Relaxed structures: TiGe2 on InAlAs2(001)

The contact is strained to fit the semiconductor's face, in one or more orientations, and the learned potential PET-MAD chose the terminations. DFT then relaxed each cell, with the semiconductor's middle held.

A periodic cell with two interfaces (Al30As60Ge52In24Ti34), relaxed in r2SCAN:
200
Lattice="8.3112 0 0 0 12.4669 0 -2.6123 -4.8809 41.8265" pbc="T T T"
Al 0 0 0
Al 4.156 0 0
Al 0 4.156 0
Al 4.156 4.156 0
Al 0 8.311 0
Al 4.156 8.311 0
As 2.078 0 1.348
As 6.233 0 1.348
As 2.078 4.156 1.348
As 6.233 4.156 1.348
As 2.078 8.311 1.348
As 6.233 8.311 1.348
In 2.078 2.078 2.951
In 6.233 2.078 2.951
In 2.078 6.233 2.951
In 6.233 6.233 2.951
In 2.078 10.389 2.951
In 6.233 10.389 2.951
As 0 2.078 4.554
As 4.156 2.078 4.554
As 0 6.233 4.554
As 4.156 6.233 4.554
As 0 10.389 4.554
As 4.156 10.389 4.554
Al 0 0 5.901
Al 4.156 0 5.901
Al 0 4.156 5.901
Al 4.156 4.156 5.901
Al 0 8.311 5.901
Al 4.156 8.311 5.901
As 2.08 4.126 7.219
As 6.236 4.191 7.224
As 2.091 -0.004 7.259
As 6.224 -0.045 7.259
As 2.079 8.288 7.275
As 6.243 8.266 7.292
In 6.154 2.096 8.763
In 2.05 6.164 8.846
In 2.147 2.084 8.857
In 6.324 6.186 8.945
In 6.233 10.345 8.898
In 2.143 10.384 8.861
As -0.042 2.071 10.269
As 4.142 6.083 10.386
As 4.197 2.134 10.505
As 4.17 10.392 10.539
As 0.055 10.512 10.455
As 0.087 6.22 10.556
Al 4.085 8.167 11.636
Al -0.008 0.145 11.717
Al 0.028 4.028 11.654
Al 4.228 0.063 11.867
Al 4.166 4.178 11.992
Al 0.111 9.188 12.494
As 6.343 7.879 12.62
As 2.041 0.352 13.051
As 6.339 0.166 13.228
As 2.19 7.883 13.221
As 1.905 3.936 13.296
As 6.407 4.322 13.282
Ti 0.022 6.368 13.317
Ge 0.394 10.534 14.65
Ge 4.677 7.396 14.705
Ti 6.789 2.248 14.77
Ti 2.67 5.745 14.844
Ge 4.449 1.202 14.928
Ti 6.904 8.701 14.937
Ti 2.741 -0.771 15.091
Ti 1.989 2.332 15.659
Ti 6.228 -0.768 15.772
Ti 6.134 5.437 15.764
Ti 2.001 8.648 15.803
Ge 4.469 9.748 15.78
Ge 0.278 0.372 15.924
Ge 4.327 3.591 15.917
Ge 0.272 6.528 15.903
Ge -0.527 3.496 16.84
Ge 3.555 6.618 17.12
Ge -0.551 9.704 17.135
Ge 3.505 0.339 17.273
Ge 6.131 1.346 17.344
Ge 1.89 4.516 17.25
Ge 6.148 7.562 17.393
Ge 1.895 -1.774 17.489
Ge 5.241 -1.798 18.287
Ge 1.051 1.388 18.273
Ge 5.28 4.421 18.261
Ge 1.042 7.579 18.262
Ti -0.646 -0.64 18.599
Ti 3.498 2.518 18.596
Ti -0.611 5.522 18.562
Ti 3.534 8.713 18.609
Ti 6.904 2.413 19.591
Ti 2.75 5.469 19.601
Ti 2.776 -0.743 19.701
Ti 6.916 8.6 19.663
Ge 1.02 3.485 19.897
Ge 5.186 6.572 19.919
Ge 5.215 0.361 19.954
Ge 1.02 9.71 19.982
Ge 0.209 0.366 20.88
Ge 4.366 3.451 20.878
Ge 0.194 6.547 20.875
Ge 4.367 9.694 20.896
Ge 6.851 -1.736 21.199
Ge 2.708 1.386 21.21
Ge 6.858 4.468 21.206
Ge 2.699 7.596 21.16
Ge 1.874 -1.746 22.221
Ge 6.04 1.348 22.25
Ge 1.888 4.427 22.203
Ge 6.027 7.581 22.184
Ti 4.277 5.547 22.439
Ti 0.135 8.676 22.438
Ti 4.273 -0.671 22.474
Ti 0.139 2.446 22.493
Ti 3.506 8.643 23.437
Ti -0.598 -0.718 23.46
Ti 3.546 2.385 23.499
Ti -0.61 5.483 23.474
Ge 5.987 -2.699 23.832
Ge 1.763 0.453 23.82
Ge 5.919 3.573 23.787
Ge 1.824 6.631 23.765
Ge 0.899 -2.752 24.724
Ge 4.987 6.561 24.673
Ge 5.006 0.302 24.783
Ge 0.826 3.443 24.845
Ge -0.748 7.651 24.944
Ge 3.464 -1.845 25.12
Ge -0.841 1.189 25.177
Ge 3.276 4.354 25.217
Ge 2.599 7.771 26.005
Ge -1.558 -1.605 26.171
Ti 5.072 2.441 26.205
Ge -1.54 4.509 26.164
Ti 0.846 5.681 26.211
Ti 5.18 8.625 26.215
Ti 0.933 -0.673 26.27
Ge 2.707 1.293 26.273
Ti 4.19 5.765 27.147
Ti -0.155 2.413 27.221
Ti 0.054 8.837 27.173
Ti 4.255 -0.772 27.277
Ge -1.529 6.728 27.464
As 2.006 -2.125 28.133
As 5.951 1.397 28.403
As 1.937 5.317 28.523
Ti 3.013 8.028 28.512
As 5.602 -2.963 28.649
As 1.519 1.375 28.68
As 5.485 5.602 29.259
Al 0.46 7.191 29.275
Al 5.818 -0.724 29.868
Al 1.679 -0.66 30.047
Al 5.751 3.279 30.058
Al 1.686 3.43 30.054
Al 5.432 7.731 30.484
As -0.46 -0.747 31.297
As 3.152 7.714 31.316
As 3.773 -0.658 31.353
As -0.446 3.423 31.357
As 3.701 3.392 31.447
As -0.657 7.566 31.465
In 3.643 -2.762 32.944
In -0.489 1.327 32.934
In 3.551 5.6 32.885
In -0.466 -2.777 32.978
In 3.664 1.336 33.05
In -0.592 5.465 33.019
As 1.586 -2.783 34.588
As 5.725 -2.802 34.553
As 1.55 1.342 34.583
As 5.766 1.35 34.585
As 1.525 5.505 34.571
As 5.614 5.516 34.562
Al 1.543 -0.725 35.925
Al 5.699 -0.725 35.925
Al 1.543 3.43 35.925
Al 5.699 3.43 35.925
Al 1.543 7.586 35.925
Al 5.699 7.586 35.925
As -0.535 -0.725 37.273
As 3.621 -0.725 37.273
As -0.535 3.43 37.273
As 3.621 3.43 37.273
As -0.535 7.586 37.273
As 3.621 7.586 37.273
In -0.535 -2.803 38.876
In 3.621 -2.803 38.876
In -0.535 1.352 38.876
In 3.621 1.352 38.876
In -0.535 5.508 38.876
In 3.621 5.508 38.876
As 1.543 -2.803 40.479
As 5.699 -2.803 40.479
As 1.543 1.352 40.479
As 5.699 1.352 40.479
As 1.543 5.508 40.479
As 5.699 5.508 40.479

A periodic cell with two interfaces (Al30As61Ge51In24Ti31), relaxed in r2SCAN:
197
Lattice="-8.3112 0 0 -4.1556 -12.4669 0 -4.146 -3.0488 40.8759" pbc="T T T"
Al -8.311 -8.311 0
Al -4.156 -8.311 0
Al -8.311 -4.156 0
Al -4.156 -4.156 0
Al -4.156 0 0
Al 0 0 0
As -10.389 -12.467 1.348
As -6.233 -12.467 1.348
As -10.389 -8.311 1.348
As -6.233 -8.311 1.348
As -6.233 -4.156 1.348
As -2.078 -4.156 1.348
In -10.389 -10.389 2.951
In -6.233 -10.389 2.951
In -10.389 -6.233 2.951
In -6.233 -6.233 2.951
In -6.233 -2.078 2.951
In -2.078 -2.078 2.951
As -8.311 -10.389 4.554
As -4.156 -10.389 4.554
As -8.311 -6.233 4.554
As -4.156 -6.233 4.554
As -8.311 -2.078 4.554
As -4.156 -2.078 4.554
Al -12.467 -12.467 5.901
Al -8.311 -12.467 5.901
Al -8.311 -8.311 5.901
Al -4.156 -8.311 5.901
Al -8.311 -4.156 5.901
Al -4.156 -4.156 5.901
As -6.234 -12.496 7.24
As -10.389 -8.287 7.24
As -2.078 -4.157 7.238
As -10.387 -12.54 7.25
As -6.236 -8.243 7.251
As -6.234 -4.157 7.278
In -10.389 -10.417 8.754
In -6.236 -10.367 8.754
In -10.406 -6.211 8.861
In -6.256 -6.198 8.941
In -6.215 -2.117 8.944
In -2.064 -2.106 8.863
As -12.468 -10.393 10.31
As -8.313 -10.395 10.326
As -8.379 -6.199 10.523
As -4.134 -6.183 10.511
As -8.338 -2.136 10.514
As -4.092 -2.12 10.526
Al -12.495 -12.427 11.706
Al -8.217 -12.413 11.732
Al -8.412 -8.374 11.726
Al -4.134 -8.357 11.704
Al -8.363 -4.17 12.003
Al -4.111 -4.153 12.001
As -10.352 -12.342 12.94
As -6.278 -8.454 12.936
As -6.178 -12.228 13.169
As -10.448 -8.553 13.163
As -6.235 -4.17 13.302
As -10.394 -4.155 13.584
Ti -6.086 -6.521 14.535
Ti -6.411 -1.821 14.523
Ti -10.785 -10.671 14.795
Ti -5.862 -10.11 14.807
Ti -10.337 -6.587 14.828
Ti -2.138 -1.719 14.851
Ge -12.595 -12.479 15.523
Ge -8.322 -10.394 15.464
Ge -4.045 -8.298 15.542
Ge -8.101 -5.371 15.607
Ge -4.38 -2.933 15.599
Ge -8.155 -7.896 16.144
Ge -4.242 -5.52 16.112
Ge -8.243 -2.793 16.105
Ge -8.466 -12.894 16.17
Ti -10.397 -4.157 16.682
Ti -6.358 -11.754 17.178
Ti -10.264 -9.029 17.151
Ti -6.208 -6.689 17.317
Ti -6.268 -1.631 17.317
Ge -10.619 -11.494 17.564
Ge -6.043 -9.29 17.622
Ge -10.396 -6.569 17.655
Ge -2.068 -1.749 17.691
Ge -6.236 -4.159 17.87
Ge -8.329 -10.398 18.405
Ge -4.092 -7.959 18.44
Ge -12.525 -12.831 18.474
Ge -8.347 -5.385 18.473
Ge -4.127 -2.934 18.473
Ti -8.354 -12.881 19.111
Ti -8.274 -7.902 19.085
Ti -4.161 -5.427 19.148
Ti -8.307 -2.893 19.155
Ti -12.475 -10.39 19.357
Ge -6.285 -11.655 19.986
Ge -10.34 -9.133 19.976
Ge -6.247 -6.66 20.027
Ge -10.391 -4.163 20.003
Ge -6.232 -1.65 20.038
Ge -10.382 -11.623 20.659
Ge -6.255 -9.155 20.667
Ge -10.376 -6.657 20.657
Ge -6.242 -4.163 20.662
Ge -10.395 -1.664 20.702
Ti -12.468 -12.872 21.44
Ti -8.314 -10.393 21.516
Ti -12.466 -7.903 21.463
Ti -8.321 -5.409 21.491
Ti -4.162 -2.907 21.517
Ge -8.317 -12.88 22.133
Ge -4.166 -5.412 22.114
Ge -12.486 -10.386 22.202
Ge -8.286 -7.899 22.198
Ge -8.308 -2.903 22.17
Ge -10.415 -4.112 22.849
Ge -10.369 -14.167 22.9
Ge -6.251 -11.62 22.916
Ge -10.392 -9.137 22.853
Ge -6.207 -6.681 22.924
Ti -10.394 -11.629 23.506
Ti -10.386 -6.645 23.497
Ti -14.56 -14.098 23.733
Ti -6.222 -9.153 23.738
Ti -6.218 -4.198 23.681
Ge -12.398 -12.919 24.316
Ge -8.378 -5.361 24.325
Ge -8.385 -10.317 24.469
Ge -12.387 -7.93 24.519
Ge -4.169 -2.901 24.528
Ge -8.427 -12.789 24.915
Ge -4.056 -5.454 24.917
Ge -12.38 -10.507 25
Ge -8.291 -2.912 25.036
Ge -8.424 -7.747 25.056
Ti -6.222 -11.717 25.689
Ti -6.251 -6.583 25.689
Ti -10.38 -9.162 25.831
Ti -10.425 -14.061 25.863
Ti -10.337 -4.2 25.853
As -14.559 -14.16 26.598
Ge -6.244 -9.131 26.577
Ge -6.203 -4.106 26.566
As -8.422 -5.12 27.562
As -3.95 -5.073 27.644
As -12.267 -13.42 27.665
As -8.563 -13.448 27.72
As -12.237 -9.246 27.746
As -8.536 -9.3 27.754
Al -8.324 -7.178 29.028
Al -8.265 -3.069 29.04
Al -8.362 -11.362 29.091
Al -12.435 -11.336 29.068
Al -12.406 -7.152 29.056
Al -4.147 -3.045 29.11
As -6.235 -11.36 30.37
As -6.217 -7.18 30.35
As -10.36 -7.147 30.444
As -6.225 -3.069 30.442
As -10.349 -3.029 30.407
As -10.402 -11.39 30.474
In -14.528 -13.421 32.006
In -10.381 -9.258 32.024
In -6.223 -9.265 31.972
In -6.223 -5.153 32.025
In -10.372 -5.082 32.045
In -10.384 -13.469 32.062
As -12.471 -13.439 33.632
As -8.286 -13.438 33.623
As -12.472 -9.278 33.607
As -8.288 -9.279 33.606
As -12.459 -5.125 33.625
As -8.293 -5.126 33.631
Al -12.457 -11.36 34.975
Al -8.302 -11.36 34.975
Al -12.457 -7.204 34.975
Al -8.302 -7.204 34.975
Al -8.302 -3.049 34.975
Al -4.146 -3.049 34.975
As -14.535 -11.36 36.322
As -10.379 -11.36 36.322
As -10.379 -7.204 36.322
As -6.224 -7.204 36.322
As -10.379 -3.049 36.322
As -6.224 -3.049 36.322
In -14.535 -13.438 37.925
In -10.379 -13.438 37.925
In -10.379 -9.282 37.925
In -6.224 -9.282 37.925
In -10.379 -5.127 37.925
In -6.224 -5.127 37.925
As -12.457 -13.438 39.528
As -8.302 -13.438 39.528
As -12.457 -9.282 39.528
As -8.302 -9.282 39.528
As -12.457 -5.127 39.528
As -8.302 -5.127 39.528

A periodic cell with two interfaces (Al30As61Ge57In24Ti33), relaxed in r2SCAN:
205
Lattice="-8.3112 0 0 -4.1556 -12.4669 0 2.1006 -2.3403 42.1758" pbc="T T T"
Al -8.311 -8.311 0
Al -4.156 -8.311 0
Al -8.311 -4.156 0
Al -4.156 -4.156 0
Al -4.156 0 0
Al 0 0 0
As -10.389 -12.467 1.348
As -6.233 -12.467 1.348
As -10.389 -8.311 1.348
As -6.233 -8.311 1.348
As -6.233 -4.156 1.348
As -2.078 -4.156 1.348
In -10.389 -10.389 2.951
In -6.233 -10.389 2.951
In -6.233 -6.233 2.951
In -2.078 -6.233 2.951
In -6.233 -2.078 2.951
In -2.078 -2.078 2.951
As -8.311 -10.389 4.554
As -4.156 -10.389 4.554
As -8.311 -6.233 4.554
As -4.156 -6.233 4.554
As -8.311 -2.078 4.554
As -4.156 -2.078 4.554
Al -8.311 -12.467 5.901
Al -4.156 -12.467 5.901
Al -8.311 -8.311 5.901
Al -4.156 -8.311 5.901
Al -8.311 -4.156 5.901
Al -4.156 -4.156 5.901
As -10.39 -8.309 7.239
As -6.236 -8.306 7.241
As -10.391 -12.465 7.255
As -6.234 -12.496 7.257
As -2.081 -4.17 7.261
As -6.236 -4.135 7.265
In -10.344 -10.378 8.847
In -6.288 -10.398 8.823
In -6.205 -6.229 8.847
In -2.144 -6.255 8.866
In -6.236 -2.054 8.888
In -2.091 -2.105 8.882
As -4.174 -10.232 10.342
As -8.323 -6.388 10.371
As -8.304 -10.45 10.5
As -4.188 -6.193 10.528
As -4.161 -2.071 10.48
As -0.013 -2.075 10.503
Al -4.191 -12.248 11.659
Al -8.305 -4.356 11.68
Al -8.324 -12.524 11.893
Al -8.324 -8.382 11.866
Al -4.196 -8.275 11.886
Al -4.16 -4.092 11.876
As -10.533 -12.68 13.061
As -2.102 -8.362 13.136
As -6.333 -4.329 13.147
As -1.973 -3.918 13.076
As -6.147 -12.203 13.165
As -6.277 -8.415 13.331
Ti -0.014 -2.057 13.431
Ti -6.163 -10.489 15.241
Ti -6.506 -5.832 15.325
Ge -5.203 -13.179 15.357
Ge -3.524 -10.742 15.444
Ge -9.211 -5.87 15.446
As -7.373 -3.251 15.394
Ti -10.561 -13.209 15.492
Ge -8.872 -10.892 15.462
Ti -1.899 -3.326 15.488
Ge -4.065 -1.888 15.488
Ge -7.726 -8.298 15.557
Ti -2.115 -8.325 15.553
Ge -4.733 -7.79 15.552
Ge -4.852 -5.671 17.463
Ge -8.982 -13.204 17.646
Ge -7.615 -10.782 17.648
Ge -3.523 -3.338 17.6
Ti -6.316 -13.27 17.713
Ge -3.57 -13.178 17.691
Ti -10.407 -10.727 17.663
Ge -4.884 -10.677 17.653
Ti -6.278 -8.26 17.713
Ge -7.718 -5.779 17.661
Ti -2.148 -5.766 17.737
Ge -0.675 -3.258 17.705
Ti -6.219 -3.217 17.66
Ge -9.032 -8.284 17.779
Ge -3.535 -8.209 17.766
Ge -5.589 -4.55 19.834
Ge -9.734 -12.003 19.901
Ge -6.942 -11.966 19.909
Ti -4.202 -11.971 19.894
Ti -8.327 -9.512 19.927
Ge -5.584 -9.51 19.92
Ge -2.797 -9.502 19.926
Ge -6.94 -6.955 19.879
Ge -1.422 -6.978 19.927
Ti -4.205 -6.941 19.9
Ti -8.346 -4.501 19.902
Ge -2.811 -4.468 19.905
Ge -6.948 -1.983 19.86
Ti -4.186 -2.018 19.888
Ge -1.432 -2.026 19.892
Ti -8.345 -11.953 22.135
Ge -5.567 -12 22.141
Ge -2.78 -11.965 22.138
Ti -8.335 -6.993 22.113
Ge -5.581 -7.021 22.135
Ge -2.801 -7 22.144
Ge -6.947 -4.473 22.103
Ti -4.208 -4.507 22.121
Ge -1.439 -4.507 22.12
Ge -5.599 -2.004 22.114
Ge -2.811 -1.989 22.133
Ti -0.035 -2.014 22.103
Ge -9.742 -9.495 22.153
Ge -6.955 -9.46 22.156
Ti -4.184 -9.504 22.152
Ge -4.836 -13.253 24.328
Ge -7.659 -13.199 24.328
Ti -6.267 -10.744 24.347
Ge -7.667 -8.229 24.343
Ge -0.712 -5.775 24.321
Ti -6.302 -5.734 24.323
Ge -3.515 -5.725 24.345
Ti -2.13 -3.265 24.346
Ge -7.696 -3.239 24.336
Ge -4.904 -3.233 24.306
Ti -10.393 -13.206 24.399
Ge -9.016 -10.713 24.4
Ge -3.509 -10.741 24.391
Ge -4.858 -8.26 24.354
Ti -2.084 -8.245 24.387
Ge -4.948 -5.708 26.541
Ti -2.158 -5.657 26.543
Ti -6.327 -3.328 26.549
Ge -3.654 -3.193 26.546
Ge -3.449 -13.28 26.61
Ti -6.215 -13.226 26.564
Ge -7.721 -10.744 26.599
Ge -4.847 -10.693 26.615
Ti -6.215 -8.203 26.584
Ge -3.445 -8.202 26.613
Ge -7.8 -5.797 26.564
Ge -0.791 -3.246 26.573
Ti -2.15 -10.745 26.657
Ge -8.913 -13.168 26.767
Ge -8.911 -8.26 26.774
Ti -4.087 -6.785 28.644
Ti 0.047 -2.146 28.683
As -10.38 -12.783 28.924
As -2.041 -8.545 28.943
As -2.224 -4.54 28.93
As -6.409 -4.304 28.958
As -6.037 -12.852 29.056
As -6.057 -8.478 29.08
Al -6.098 -10.669 30.298
Al -2.018 -10.671 30.289
Al -1.917 -6.478 30.442
Al -6.395 -6.399 30.362
Al -2.245 -2.451 30.362
Al -6.092 -2.359 30.45
As -8.225 -10.659 31.629
As -4.165 -6.506 31.63
As -0.022 -2.341 31.649
As -4.063 -10.664 31.685
As -8.286 -6.505 31.869
As -4.138 -2.338 31.863
In -4.139 -12.726 33.279
In -8.278 -12.644 33.346
In -8.279 -8.669 33.344
In -4.136 -8.587 33.267
In -4.116 -4.488 33.332
In 0.039 -4.359 33.341
As -6.193 -12.724 34.921
As -2.069 -12.731 34.91
As -6.188 -8.58 34.916
As -2.07 -8.575 34.907
As -6.195 -4.423 34.928
As -2.044 -4.415 34.928
Al -6.211 -10.652 36.275
Al -2.055 -10.652 36.275
Al -6.211 -6.496 36.275
Al -2.055 -6.496 36.275
Al -6.211 -2.34 36.275
Al -2.055 -2.34 36.275
As -8.289 -10.652 37.622
As -4.133 -10.652 37.622
As -4.133 -6.496 37.622
As 0.023 -6.496 37.622
As -4.133 -2.34 37.622
As 0.023 -2.34 37.622
In -8.289 -12.729 39.225
In -4.133 -12.729 39.225
In -8.288 -8.574 39.225
In -4.133 -8.574 39.225
In -4.133 -4.418 39.225
In 0.023 -4.418 39.225
As -6.211 -12.729 40.828
As -2.055 -12.729 40.828
As -6.211 -8.574 40.828
As -2.055 -8.574 40.828
As -6.211 -4.418 40.828
As -2.055 -4.418 40.828

A periodic cell with two interfaces (Al30As60Ge57In24Ti33), relaxed in r2SCAN:
204
Lattice="-8.3112 0 0 -4.1556 -12.4669 0 -2.1501 0.4817 41.8713" pbc="T T T"
Al -8.311 -8.311 0
Al -4.156 -8.311 0
Al -8.311 -4.156 0
Al -4.156 -4.156 0
Al -4.156 0 0
Al 0 0 0
As -10.389 -8.311 1.348
As -6.233 -8.311 1.348
As -6.233 -4.156 1.348
As -2.078 -4.156 1.348
As -6.233 0 1.348
As -2.078 0 1.348
In -10.389 -10.389 2.951
In -6.233 -10.389 2.951
In -10.389 -6.233 2.951
In -6.233 -6.233 2.951
In -6.233 -2.078 2.951
In -2.078 -2.078 2.951
As -8.311 -10.389 4.554
As -4.156 -10.389 4.554
As -8.311 -6.233 4.554
As -4.156 -6.233 4.554
As -8.311 -2.078 4.554
As -4.156 -2.078 4.554
Al -8.311 -8.311 5.901
Al -4.156 -8.311 5.901
Al -8.311 -4.156 5.901
Al -4.156 -4.156 5.901
Al -8.311 0 5.901
Al -4.156 0 5.901
As -6.238 -8.376 7.236
As -10.388 -8.303 7.237
As -6.23 -4.126 7.238
As -2.084 -4.128 7.255
As -2.085 -0.048 7.286
As -6.228 0.053 7.264
In -6.226 -6.258 8.755
In -10.471 -6.219 8.824
In -6.25 -2.03 8.845
In -6.316 -10.442 8.894
In -10.322 -10.329 8.9
In -2.06 -2.111 8.961
As -8.314 -6.024 10.303
As -4.162 -10.447 10.389
As -4.232 -6.484 10.434
As -4.219 -2.342 10.447
As -8.316 -10.337 10.549
As -8.244 -2.052 10.572
Al -8.32 -8.099 11.511
Al -4.28 -4.438 11.733
Al -8.155 0.082 11.833
Al -4.298 -8.517 11.873
Al -8.225 -4.161 11.892
Al -3.911 -1.315 12.66
As -6.258 -12.053 12.943
As -10.334 -8.605 12.897
As -2.159 -4.028 12.895
As -6.485 -8.113 13.173
As -6.002 -0.165 13.25
Ti -8.277 -10.49 13.324
As -6.168 -4.42 13.45
Ti -1.383 -1.839 13.869
Ge -11.074 -6.605 14.159
Ge -12.413 -10.518 15.098
Ti -6.307 -6.553 15.335
Ge -8.119 -3.37 15.322
Ti -6.074 -1.886 15.266
Ge -9.107 -11.692 15.415
Ge -7.463 -9.229 15.369
Ge -3.369 -1.848 15.385
Ti -6.342 -11.784 15.529
Ti -10.239 -9.183 15.509
Ge -8.948 -6.57 15.541
Ti -10.422 -4.304 15.505
Ge -4.715 -4.239 15.592
Ge -4.233 -7.996 15.755
Ge -8.316 -0.664 15.788
Ge -6.982 -5.407 17.597
Ti -4.165 -0.54 17.628
Ti -12.49 -10.485 17.712
Ge -9.741 -10.488 17.667
Ge -6.917 -10.477 17.674
Ge -10.996 -7.957 17.744
Ti -8.327 -8.016 17.66
Ge -9.757 -5.527 17.701
Ge -5.569 -3.049 17.68
Ge -2.779 -3.014 17.7
Ge -6.803 -0.598 17.704
Ge -5.693 -7.886 17.759
Ti -4.194 -5.534 17.779
Ti -8.336 -2.997 17.833
Ge -1.51 -0.524 17.789
Ge -13.142 -11.757 19.912
Ti -10.388 -11.74 19.88
Ge -7.631 -11.743 19.893
Ge -9.008 -9.253 19.904
Ti -6.255 -9.262 19.899
Ge -11.807 -9.214 19.881
Ge -7.625 -6.744 19.892
Ge -9.012 -4.296 19.945
Ti -6.244 -4.273 19.922
Ge -3.49 -4.268 19.912
Ge -4.851 -1.77 19.895
Ti -2.084 -1.794 19.942
Ti -10.414 -6.755 19.96
Ge -4.867 -6.756 19.963
Ge -7.642 -1.744 19.968
Ge -11.096 -10.483 22.087
Ti -8.321 -10.5 22.124
Ge -5.559 -10.486 22.135
Ge -6.979 -8.028 22.134
Ge -11.113 -5.527 22.145
Ge -9.738 -3.071 22.119
Ge -6.955 -3.034 22.136
Ti -4.169 -3.003 22.114
Ge -5.56 -0.516 22.125
Ge -2.768 -0.54 22.127
Ge -9.716 -8.014 22.153
Ti -4.183 -8.012 22.165
Ti -8.338 -5.511 22.172
Ge -5.588 -5.498 22.186
Ti -8.329 -0.517 22.199
Ge -8.977 -11.778 24.309
Ti -6.171 -11.788 24.344
Ge -9.059 -6.775 24.333
Ti -10.493 -4.283 24.333
Ge -3.483 -1.762 24.349
Ge -11.712 -11.664 24.358
Ti -10.516 -9.212 24.353
Ge -4.98 -9.241 24.404
Ti -6.258 -6.759 24.384
Ge -11.809 -6.738 24.406
Ge -4.912 -4.115 24.379
Ge -9.058 -1.945 24.37
Ti -6.324 -1.709 24.361
Ge -7.598 -9.273 24.485
Ge -7.598 -4.253 24.48
Ge -8.343 -0.556 26.299
Ge -4.62 -7.768 26.535
Ti -12.26 -10.289 26.599
Ti -10.302 -7.02 26.553
Ge -7.734 -5.912 26.614
Ti -4.266 -5.206 26.628
Ge -4.851 -2.358 26.602
Ti -2.257 -1.801 26.623
Ge -7.452 -11.186 26.657
Ti -5.889 0.226 26.703
Ge -9.391 -9.48 26.759
Ge -9.72 -4.304 26.901
As -6.03 -10.114 28.484
As -6.114 -5.653 28.515
As -10.957 -5.631 28.698
Ti -8.452 0.153 28.658
As -10.769 -10.178 28.772
As -6.385 -1.44 28.8
As -2.134 -1.459 29.07
Al -6.276 -7.865 29.773
Al -10.498 -7.903 29.877
Al -6.332 -3.637 29.975
Al -10.485 -3.63 30.133
Al -10.28 -12.053 30.312
Al -6.449 -11.853 30.285
As -8.37 -7.823 31.193
As -12.569 -7.819 31.272
As -8.37 -3.71 31.39
As -4.29 -3.655 31.416
As -12.523 -11.98 31.49
As -8.359 -11.891 31.725
In -8.372 -5.802 32.946
In -12.538 -9.818 32.981
In -4.249 -5.768 32.964
In -8.402 -1.654 33.008
In -8.396 -9.685 33.076
In -4.233 -1.668 33.096
As -10.489 -9.877 34.624
As -6.287 -9.88 34.617
As -10.459 -5.767 34.571
As -6.314 -5.77 34.595
As -10.448 -1.606 34.643
As -6.338 -1.599 34.635
Al -10.461 -11.985 35.97
Al -6.306 -11.985 35.97
Al -10.461 -7.83 35.97
Al -6.306 -7.83 35.97
Al -10.461 -3.674 35.97
Al -6.306 -3.674 35.97
As -12.539 -11.985 37.318
As -8.384 -11.985 37.318
As -12.539 -7.83 37.318
As -8.384 -7.83 37.318
As -8.384 -3.674 37.318
As -4.228 -3.674 37.318
In -12.539 -9.907 38.921
In -8.384 -9.907 38.921
In -8.384 -5.752 38.921
In -4.228 -5.752 38.921
In -8.384 -1.596 38.921
In -4.228 -1.596 38.921
As -10.461 -9.907 40.524
As -6.306 -9.907 40.524
As -10.461 -5.752 40.524
As -6.306 -5.752 40.524
As -10.461 -1.596 40.524
As -6.306 -1.596 40.524
